Relaxed surfaces of MgMn2P2O8 (P21/c)

Miller indices refer to the conventional cell with roughly a = 6.1 Å, b = 4.8 Å, c = 10.5 Å, beta = 90.5°. A slab's termination, or an adsorbate's site, needn't be the most stable one. Unless it was free, the lattice is the bulk crystal's, which may come from another functional.

A (100) slab with H2O added as an adsorbate (2 H, 8 Mg, 16 Mn, 65 O and 16 P atoms), relaxed in r2SCAN+U with the first 32 atoms held:
107
Lattice="9.5744 0 0 0 10.523 0 0 0 25.694" pbc="T T F"
O 3.172 2.037 5.977
O 7.96 2.037 5.976
O 4.005 7.297 5.976
O 8.792 7.297 5.977
Mn 4.748 2.953 7.007
Mn 9.536 2.954 7.006
O 3.95 4.901 6.958
O 8.736 4.902 6.958
Mn 2.428 8.215 7.006
Mn 7.215 8.215 7.006
O 3.227 10.163 6.957
O 8.014 10.164 6.958
P 2.692 1.091 7.054
P 7.48 1.091 7.054
P 4.484 6.352 7.054
P 9.272 6.352 7.054
O 1.164 1.114 7.218
O 5.951 1.115 7.218
O 1.226 6.375 7.218
O 6.013 6.376 7.219
O 3.441 1.61 8.374
O 8.228 1.612 8.374
O 3.736 6.872 8.374
O 8.523 6.872 8.375
Mg 4.739 0.005 8.498
Mg 9.526 0.004 8.497
Mg 2.438 5.268 8.501
Mg 7.225 5.266 8.498
O 1.129 3.637 8.698
O 5.916 3.638 8.699
O 1.261 8.9 8.695
O 6.048 8.899 8.696
O 3.662 4.2 9.798
O 8.448 4.201 9.799
O 3.515 9.462 9.797
O 8.304 9.462 9.796
O 1.417 0.408 10.033
O 6.206 0.41 10.03
P 0.393 4.248 9.958
P 5.182 4.249 9.957
O 0.972 5.669 10.034
O 5.759 5.67 10.033
P 1.996 9.51 9.955
P 6.785 9.513 9.954
Mn 2.487 2.274 10.167
Mn 7.278 2.271 10.174
Mn 4.692 7.535 10.164
Mn 9.477 7.532 10.167
O 0.857 3.364 11.127
O 5.65 3.364 11.123
O 1.529 8.625 11.122
O 6.318 8.628 11.12
O 3.254 1.871 12.065
O 8.034 1.874 12.08
O 3.935 7.145 12.066
O 8.709 7.129 12.068
Mn 0.083 2.959 13.034
Mn 4.898 2.961 13.028
Mn 2.296 8.228 13.027
Mn 7.083 8.225 13.015
O 3.819 4.834 13.139
P 2.784 0.989 13.23
O 8.615 4.829 13.175
P 4.405 6.251 13.224
P 9.184 6.254 13.238
O 3.352 10.087 13.157
O 8.146 10.094 13.175
P 7.561 0.994 13.251
O 1.265 1.048 13.4
O 6.04 1.023 13.382
O 1.13 6.31 13.388
O 5.923 6.291 13.387
O 3.527 1.594 14.487
O 8.286 1.607 14.509
O 3.666 6.862 14.485
O 8.452 6.867 14.498
Mg 2.368 5.237 14.665
Mg 7.153 5.214 14.708
Mg 0.021 10.512 14.69
Mg 4.827 10.481 14.689
O 1.065 3.63 14.837
O 5.851 3.632 14.805
O 6.123 8.847 14.811
O 1.324 8.915 14.83
O 3.573 4.135 15.94
O 8.392 4.156 16.024
O 3.597 9.382 15.982
O 8.38 9.409 16.006
P 5.106 4.135 16.118
P 0.339 4.194 16.145
P 6.842 9.386 16.136
O 6.262 0.29 16.22
Mn 2.415 2.311 16.155
O 0.888 5.637 16.217
O 5.643 5.586 16.238
Mn 4.814 7.516 16.181
Mn 0.028 7.563 16.176
P 2.073 9.433 16.15
O 1.549 0.37 16.255
Mn 7.184 2.203 16.368
O 5.537 3.187 17.21
O 6.385 8.429 17.215
O 1.565 8.512 17.238
O 0.875 3.288 17.253
H 8.927 0.619 17.771
O 8.592 1.522 17.819
H 9.377 2.124 17.795

A (100) slab with NH3 added as an adsorbate (3 H, 8 Mg, 16 Mn, 1 N, 64 O and 16 P atoms), relaxed in r2SCAN+U with the first 32 atoms held:
108
Lattice="9.5744 0 0 0 10.523 0 0 0 25.694" pbc="T T F"
O 3.172 2.037 5.977
O 7.96 2.037 5.976
O 4.005 7.297 5.976
O 8.792 7.297 5.977
Mn 4.748 2.953 7.007
Mn 9.536 2.954 7.006
O 3.95 4.901 6.958
O 8.736 4.902 6.958
Mn 2.428 8.215 7.006
Mn 7.215 8.215 7.006
O 3.227 10.163 6.957
O 8.014 10.164 6.958
P 2.692 1.091 7.054
P 7.48 1.091 7.054
P 4.484 6.352 7.054
P 9.272 6.352 7.054
O 1.164 1.114 7.218
O 5.951 1.115 7.218
O 1.226 6.375 7.218
O 6.013 6.376 7.219
O 3.441 1.61 8.374
O 8.228 1.612 8.374
O 3.736 6.872 8.374
O 8.523 6.872 8.375
Mg 4.739 0.005 8.498
Mg 9.526 0.004 8.497
Mg 2.438 5.268 8.501
Mg 7.225 5.266 8.498
O 1.129 3.637 8.698
O 5.916 3.638 8.699
O 1.261 8.9 8.695
O 6.048 8.899 8.696
O 3.66 4.2 9.798
O 8.449 4.201 9.8
O 3.515 9.46 9.798
O 8.303 9.461 9.797
O 1.418 0.407 10.034
O 6.206 0.407 10.034
P 0.394 4.249 9.957
P 5.18 4.251 9.956
O 0.972 5.67 10.034
O 5.756 5.672 10.031
P 1.996 9.51 9.956
P 6.783 9.509 9.956
Mn 2.486 2.272 10.165
Mn 7.272 2.273 10.163
Mn 4.683 7.532 10.179
Mn 9.475 7.535 10.168
O 0.862 3.364 11.124
O 5.647 3.367 11.121
O 1.533 8.624 11.124
O 6.316 8.622 11.121
O 3.259 1.866 12.062
O 8.033 1.882 12.064
O 3.932 7.142 12.09
O 8.712 7.131 12.066
Mn 0.094 2.965 13.027
Mn 4.883 2.965 13.015
Mn 2.303 8.223 13.031
Mn 7.067 8.221 13.029
O 8.148 10.092 13.137
P 2.784 0.993 13.233
P 7.563 0.987 13.221
O 3.822 4.834 13.176
O 8.617 4.827 13.166
P 9.185 6.253 13.232
O 3.352 10.09 13.176
P 4.404 6.257 13.258
O 1.263 1.048 13.381
O 6.046 1.028 13.385
O 1.13 6.309 13.396
O 5.926 6.287 13.383
O 3.516 1.61 14.49
O 8.303 1.598 14.481
O 3.678 6.864 14.518
O 8.445 6.861 14.489
Mg 2.368 5.245 14.69
Mg 7.144 5.226 14.689
Mg 0.028 10.499 14.664
Mg 4.815 10.479 14.702
O 1.066 3.644 14.836
O 5.852 3.584 14.81
O 1.333 8.892 14.837
O 6.117 8.897 14.811
O 8.395 9.401 15.942
O 3.591 4.143 15.995
O 8.371 4.119 15.992
O 3.577 9.434 16.022
P 5.127 4.128 16.13
P 6.864 9.401 16.121
P 2.054 9.462 16.149
O 6.325 0.33 16.241
O 1.504 0.385 16.211
Mn 2.363 2.305 16.164
Mn 7.152 2.258 16.167
P 0.322 4.171 16.156
O 0.845 5.63 16.249
O 5.705 5.555 16.213
Mn 0.002 7.576 16.155
Mn 4.756 7.474 16.368
O 5.584 3.177 17.217
O 0.834 3.255 17.247
O 6.431 8.458 17.219
O 1.52 8.563 17.255
H 3.344 5.939 18.202
N 3.636 6.912 18.166
H 2.791 7.488 18.2
H 4.193 7.094 18.995

A (100) slab with NH3 added as an adsorbate (3 H, 8 Mg, 16 Mn, 1 N, 64 O and 16 P atoms), relaxed in r2SCAN+U with the first 32 atoms held:
108
Lattice="9.5744 0 0 0 10.523 0 0 0 25.694" pbc="T T F"
O 3.172 2.037 5.977
O 7.96 2.037 5.976
O 4.005 7.297 5.976
O 8.792 7.297 5.977
Mn 4.748 2.953 7.007
Mn 9.536 2.954 7.006
O 3.95 4.901 6.958
O 8.736 4.902 6.958
Mn 2.428 8.215 7.006
Mn 7.215 8.215 7.006
O 3.227 10.163 6.957
O 8.014 10.164 6.958
P 2.692 1.091 7.054
P 7.48 1.091 7.054
P 4.484 6.352 7.054
P 9.272 6.352 7.054
O 1.164 1.114 7.218
O 5.951 1.115 7.218
O 1.226 6.375 7.218
O 6.013 6.376 7.219
O 3.441 1.61 8.374
O 8.228 1.612 8.374
O 3.736 6.872 8.374
O 8.523 6.872 8.375
Mg 4.739 0.005 8.498
Mg 9.526 0.004 8.497
Mg 2.438 5.268 8.501
Mg 7.225 5.266 8.498
O 1.129 3.637 8.698
O 5.916 3.638 8.699
O 1.261 8.9 8.695
O 6.048 8.899 8.696
O 3.661 4.201 9.798
O 8.449 4.202 9.798
O 3.515 9.461 9.797
O 8.302 9.461 9.797
O 1.417 0.407 10.033
O 6.205 0.407 10.033
P 0.393 4.25 9.957
P 5.18 4.252 9.956
O 0.972 5.67 10.034
O 5.757 5.672 10.031
P 1.996 9.509 9.956
P 6.783 9.509 9.956
Mn 2.484 2.272 10.164
Mn 7.271 2.274 10.162
Mn 4.685 7.532 10.177
Mn 9.475 7.536 10.168
O 0.86 3.366 11.125
O 5.647 3.368 11.122
O 1.532 8.624 11.124
O 6.316 8.624 11.122
O 3.257 1.867 12.06
O 8.031 1.88 12.063
O 3.933 7.139 12.088
O 8.71 7.131 12.067
Mn 0.093 2.965 13.027
Mn 4.881 2.963 13.016
Mn 2.303 8.223 13.032
Mn 7.066 8.221 13.03
O 8.146 10.093 13.139
P 2.781 0.992 13.229
P 7.56 0.987 13.221
O 3.823 4.834 13.178
O 8.614 4.826 13.162
P 9.183 6.251 13.231
O 3.35 10.091 13.168
P 4.405 6.257 13.257
O 1.261 1.049 13.382
O 6.043 1.028 13.385
O 1.128 6.308 13.397
O 5.927 6.287 13.386
O 3.515 1.607 14.488
O 8.3 1.6 14.481
O 3.678 6.866 14.517
O 8.444 6.858 14.49
Mg 2.369 5.246 14.688
Mg 7.144 5.224 14.692
Mg 0.021 10.497 14.665
Mg 4.81 10.474 14.702
O 1.068 3.646 14.834
O 5.851 3.581 14.812
O 1.326 8.896 14.832
O 6.11 8.891 14.809
O 8.386 9.392 15.945
O 3.591 4.142 15.997
O 8.372 4.121 15.99
O 3.571 9.43 16.018
P 5.128 4.128 16.131
P 6.854 9.396 16.121
P 2.047 9.461 16.146
O 6.32 0.326 16.24
O 1.501 0.385 16.207
Mn 2.362 2.302 16.162
Mn 7.15 2.254 16.172
P 0.323 4.172 16.154
O 0.85 5.63 16.25
O 5.706 5.556 16.211
Mn 9.572 7.575 16.155
Mn 4.745 7.472 16.376
O 5.586 3.18 17.22
O 0.833 3.254 17.245
O 6.414 8.455 17.218
O 1.51 8.563 17.25
H 3.193 5.837 17.966
N 3.557 6.778 18.086
H 2.755 7.401 18.186
H 4.093 6.786 18.946

A (100) slab (8 Mg, 16 Mn, 64 O and 16 P atoms), relaxed in r2SCAN+U with the first 32 atoms held:
104
Lattice="9.5744 0 0 0 10.523 0 0 0 25.694" pbc="T T F"
O 3.172 2.037 5.977
O 7.96 2.037 5.976
O 4.005 7.297 5.976
O 8.792 7.297 5.977
Mn 4.748 2.953 7.007
Mn 9.536 2.954 7.006
O 3.95 4.901 6.958
O 8.736 4.902 6.958
Mn 2.428 8.215 7.006
Mn 7.215 8.215 7.006
O 3.227 10.163 6.957
O 8.014 10.164 6.958
P 2.692 1.091 7.054
P 7.48 1.091 7.054
P 4.484 6.352 7.054
P 9.272 6.352 7.054
O 1.164 1.114 7.218
O 5.951 1.115 7.218
O 1.226 6.375 7.218
O 6.013 6.376 7.219
O 3.441 1.61 8.374
O 8.228 1.612 8.374
O 3.736 6.872 8.374
O 8.523 6.872 8.375
Mg 4.739 0.005 8.498
Mg 9.526 0.004 8.497
Mg 2.438 5.268 8.501
Mg 7.225 5.266 8.498
O 1.129 3.637 8.698
O 5.916 3.638 8.699
O 1.261 8.9 8.695
O 6.048 8.899 8.696
O 3.662 4.2 9.799
O 8.449 4.2 9.798
O 3.515 9.461 9.797
O 8.302 9.461 9.798
O 1.418 0.408 10.032
O 6.205 0.409 10.032
P 0.394 4.249 9.957
P 5.181 4.249 9.957
O 0.972 5.67 10.033
O 5.759 5.67 10.033
P 1.996 9.51 9.955
P 6.783 9.511 9.956
Mn 2.488 2.272 10.169
Mn 7.276 2.272 10.169
Mn 4.688 7.533 10.17
Mn 9.475 7.533 10.169
O 0.861 3.364 11.123
O 5.649 3.365 11.124
O 1.528 8.625 11.121
O 6.315 8.627 11.123
O 3.255 1.871 12.069
O 8.042 1.87 12.069
O 3.923 7.132 12.071
O 8.71 7.132 12.07
Mn 0.095 2.963 13.024
Mn 4.883 2.963 13.024
Mn 2.295 8.226 13.022
Mn 7.082 8.224 13.023
P 2.788 0.987 13.236
P 7.575 0.986 13.236
O 3.813 4.827 13.16
O 8.6 4.827 13.161
P 4.391 6.247 13.237
P 9.178 6.248 13.237
O 3.365 10.089 13.159
O 8.153 10.088 13.159
O 1.268 1.036 13.393
O 6.056 1.034 13.394
O 1.123 6.297 13.394
O 5.91 6.296 13.394
O 3.522 1.598 14.495
O 8.31 1.598 14.495
O 3.657 6.858 14.497
O 8.443 6.859 14.496
Mg 2.346 5.229 14.692
Mg 7.135 5.229 14.695
Mg 0.045 10.491 14.693
Mg 4.831 10.49 14.693
O 1.049 3.624 14.818
O 5.836 3.623 14.818
O 1.343 8.885 14.817
O 6.13 8.887 14.817
O 3.558 4.121 15.974
O 8.346 4.12 15.974
O 3.62 9.382 15.973
O 8.407 9.382 15.974
P 0.3 4.144 16.138
P 5.087 4.143 16.138
P 2.091 9.406 16.137
P 6.878 9.406 16.137
O 1.557 0.333 16.234
O 6.344 0.333 16.235
Mn 2.357 2.281 16.187
Mn 7.144 2.28 16.187
O 0.834 5.594 16.235
O 5.623 5.593 16.235
Mn 0.035 7.543 16.188
Mn 4.824 7.541 16.187
O 0.78 3.199 17.216
O 5.567 3.198 17.216
O 1.611 8.461 17.215
O 6.399 8.46 17.215
